Relaxed structures: P63/mmc WS2(0001) on Pnma SrCaGe(001)

9 cells of WS2(0001) on 2 of SrCaGe(001), with [11-20] along [1-10]; the film is strained by +3.6% and −1.7% in the plane and +0.2% along its normal. The learned potential PET-MAD placed the film on the substrate, for up to three pairs of terminations. DFT then relaxed up to 6 Å on each side of the interface, with the rest of the substrate held and the rest of the film rigid, and the same atoms of each slab alone.

The interface (20 Ca, 20 Ge, 72 S, 20 Sr and 36 W atoms), relaxed in r2SCAN+rVV10:
168
Lattice="4.9227 8.089 0 -4.9227 8.089 0 0 0 60.48" pbc="T T F"
Sr -1.229 3.718 7.536
Sr -1.229 11.807 7.536
Ca -3.697 7.097 8.353
Ca 1.225 7.097 8.353
Ge -3.693 10.056 8.37
Ge 1.229 10.056 8.37
Ca -1.231 9.221 9.837
Ca 3.692 9.221 9.837
Ge -1.236 6.144 9.972
Ge 3.687 6.144 9.972
Sr 1.23 3.943 10.769
Sr 1.23 12.032 10.769
Sr -3.691 7.968 12.041
Sr 1.232 7.968 12.041
Ge -1.231 2.159 12.727
Ge -1.231 10.248 12.727
Ca -1.231 5.239 13.017
Ca -1.231 13.328 13.017
Ca 1.231 2.85 14.371
Ca 1.231 10.939 14.371
Ge 1.231 5.931 14.661
Ge 1.231 14.02 14.661
Sr -1.231 8.263 15.325
Sr 3.692 8.263 15.325
Sr -1.231 4.219 16.62
Sr -1.231 12.308 16.62
Ge -3.692 9.975 17.285
Ge 1.231 9.975 17.285
Ca -3.692 6.894 17.575
Ca 1.231 6.894 17.575
Ca -1.231 9.284 18.928
Ca 3.692 9.284 18.928
Ge -1.231 6.203 19.219
Ge 3.692 6.203 19.219
Sr 1.231 3.87 19.883
Sr 1.231 11.959 19.883
Sr -3.692 7.915 21.178
Sr 1.231 7.915 21.178
Ge -1.231 2.159 21.843
Ge -1.231 10.248 21.843
Ca -1.231 5.239 22.133
Ca -1.231 13.328 22.133
Ca 1.231 2.85 23.486
Ca 1.231 10.939 23.486
Ge 1.231 5.931 23.776
Ge 1.231 14.02 23.776
Sr -1.224 8.233 24.499
Sr 3.677 8.233 24.491
Sr -1.222 4.121 25.712
Sr -1.255 12.205 25.721
Ge 1.223 10.009 26.495
Ca -3.706 7.013 26.64
Ge -3.702 10.05 26.559
Ca 1.224 7.014 26.651
Ge 3.697 6.145 28.021
Ge -1.262 6.153 28.002
Ca 3.712 9.079 28.345
Ca -1.276 9.081 28.359
Sr 1.224 12.284 28.772
Sr 1.202 4.402 28.879
S 1.082 2.81 31.348
S -0.56 5.531 31.277
S 2.736 5.534 31.288
S -2.178 8.235 31.274
S 1.081 8.226 31.266
S 4.348 8.233 31.277
S -0.557 10.93 31.276
S 2.728 10.926 31.285
S 1.08 13.659 31.331
W -0.55 7.329 32.844
W 2.717 7.337 32.846
W 1.081 10.046 32.847
W -0.582 1.946 32.879
W -2.174 4.66 32.867
W 1.08 4.669 32.891
W -3.838 7.387 32.851
W -2.169 10.038 32.874
W -0.575 12.743 32.867
S 1.085 2.826 34.419
S -0.557 5.539 34.436
S 2.726 5.539 34.431
S -2.182 8.22 34.412
S 1.081 8.228 34.399
S 4.352 8.217 34.416
S -0.543 10.928 34.415
S 2.709 10.929 34.413
S 1.085 13.642 34.403
S -0.561 3.636 37.583
S -2.202 6.333 37.583
S 1.08 6.333 37.583
S -3.843 9.029 37.583
S -0.561 9.029 37.583
S 2.721 9.029 37.583
S -2.202 11.725 37.583
S 1.08 11.725 37.583
S -0.561 14.422 37.583
W -0.561 1.823 39.138
W -2.202 4.52 39.138
W 1.08 4.52 39.138
W -3.843 7.216 39.138
W -0.561 7.216 39.138
W 2.721 7.216 39.138
W -2.202 9.912 39.138
W 1.08 9.912 39.138
W -0.561 12.609 39.138
S -0.562 3.635 40.693
S -2.203 6.331 40.693
S 1.078 6.331 40.693
S -3.844 9.027 40.693
S -0.562 9.027 40.693
S 2.719 9.027 40.693
S -2.203 11.724 40.693
S 1.078 11.724 40.693
S -0.563 14.42 40.693
S -0.565 1.83 43.801
S -2.206 4.526 43.801
S 1.076 4.526 43.801
S -3.847 7.223 43.801
S -0.565 7.223 43.801
S 2.716 7.223 43.801
S -2.206 9.919 43.801
S 1.076 9.919 43.801
S -0.565 12.615 43.801
W -0.565 3.643 45.354
W -2.206 6.339 45.354
W 1.076 6.339 45.354
W -3.847 9.035 45.354
W -0.565 9.035 45.354
W 2.716 9.035 45.354
W -2.206 11.732 45.354
W 1.076 11.732 45.354
W -0.565 14.428 45.354
S -0.565 1.831 46.906
S -2.206 4.528 46.906
S 1.076 4.528 46.906
S -3.847 7.224 46.906
S -0.565 7.224 46.906
S 2.717 7.224 46.906
S -2.206 9.92 46.906
S 1.076 9.92 46.906
S -0.565 12.617 46.906
S -0.561 3.642 49.966
S -2.202 6.338 49.966
S 1.08 6.338 49.966
S -3.843 9.034 49.966
S -0.561 9.034 49.966
S 2.721 9.034 49.966
S -2.202 11.73 49.966
S 1.08 11.731 49.966
S -0.561 14.427 49.966
W -0.561 1.829 51.52
W -2.202 4.526 51.52
W 1.079 4.526 51.52
W -3.843 7.222 51.52
W -0.561 7.222 51.52
W 2.72 7.222 51.52
W -2.202 9.918 51.52
W 1.079 9.918 51.52
W -0.561 12.615 51.52
S -0.561 3.639 53.074
S -2.202 6.336 53.074
S 1.08 6.336 53.074
S -3.843 9.032 53.074
S -0.561 9.032 53.074
S 2.721 9.032 53.074
S -2.202 11.728 53.074
S 1.08 11.728 53.074
S -0.561 14.425 53.074

The strained slab of P63/mmc WS2(0001) alone (72 S and 36 W atoms), relaxed in r2SCAN+rVV10:
108
Lattice="4.9227 8.089 0 -4.9227 8.089 0 0 0 35.84" pbc="T T F"
S 1.063 2.863 7.061
S -0.577 5.559 7.061
S 2.704 5.559 7.061
S -2.218 8.256 7.061
S 1.063 8.256 7.061
S 4.345 8.256 7.061
S -0.577 10.952 7.061
S 2.704 10.952 7.061
S 1.063 13.649 7.061
W -0.577 1.982 8.613
W -2.218 4.679 8.613
W 1.063 4.679 8.613
W -3.859 7.375 8.613
W -0.577 7.375 8.613
W 2.704 7.375 8.613
W -2.218 10.072 8.613
W 1.064 10.072 8.613
W -0.577 12.768 8.613
S 1.064 2.864 10.162
S -0.577 5.56 10.162
S 2.704 5.56 10.162
S -2.218 8.257 10.162
S 1.064 8.257 10.162
S 4.345 8.257 10.162
S -0.577 10.953 10.162
S 2.704 10.953 10.162
S 1.064 13.649 10.163
S -0.575 3.707 13.224
S -2.215 6.403 13.224
S 1.066 6.403 13.224
S -3.856 9.099 13.224
S -0.574 9.099 13.224
S 2.707 9.099 13.224
S -2.215 11.796 13.224
S 1.066 11.796 13.224
S -0.574 14.492 13.224
W -0.574 1.894 14.778
W -2.215 4.59 14.778
W 1.067 4.59 14.778
W -3.856 7.286 14.778
W -0.574 7.286 14.778
W 2.708 7.286 14.778
W -2.215 9.983 14.778
W 1.067 9.983 14.778
W -0.574 12.679 14.778
S -0.576 3.705 16.333
S -2.217 6.402 16.333
S 1.065 6.402 16.333
S -3.857 9.098 16.333
S -0.576 9.098 16.333
S 2.706 9.098 16.333
S -2.217 11.794 16.333
S 1.065 11.794 16.333
S -0.576 14.491 16.333
S -0.579 1.9 19.442
S -2.219 4.597 19.442
S 1.062 4.597 19.442
S -3.86 7.293 19.442
S -0.578 7.293 19.442
S 2.703 7.293 19.442
S -2.219 9.989 19.442
S 1.062 9.989 19.442
S -0.579 12.686 19.442
W -0.579 3.713 20.994
W -2.219 6.409 20.994
W 1.062 6.409 20.994
W -3.86 9.106 20.994
W -0.579 9.106 20.994
W 2.703 9.106 20.994
W -2.219 11.802 20.994
W 1.062 11.802 20.994
W -0.579 14.498 20.994
S -0.578 1.902 22.547
S -2.219 4.598 22.547
S 1.063 4.598 22.547
S -3.86 7.294 22.547
S -0.578 7.294 22.547
S 2.704 7.294 22.547
S -2.219 9.991 22.547
S 1.063 9.991 22.547
S -0.578 12.687 22.547
S -0.574 3.712 25.606
S -2.215 6.408 25.606
S 1.067 6.408 25.606
S -3.856 9.104 25.606
S -0.574 9.104 25.606
S 2.708 9.104 25.606
S -2.215 11.801 25.606
S 1.067 11.801 25.606
S -0.574 14.497 25.606
W -0.575 1.9 27.16
W -2.216 4.596 27.16
W 1.066 4.596 27.16
W -3.856 7.292 27.16
W -0.575 7.292 27.16
W 2.707 7.292 27.16
W -2.216 9.989 27.16
W 1.066 9.989 27.16
W -0.575 12.685 27.16
S -0.574 3.71 28.715
S -2.215 6.406 28.715
S 1.067 6.406 28.715
S -3.856 9.102 28.715
S -0.574 9.102 28.715
S 2.707 9.102 28.715
S -2.215 11.799 28.715
S 1.066 11.799 28.715
S -0.574 14.495 28.715
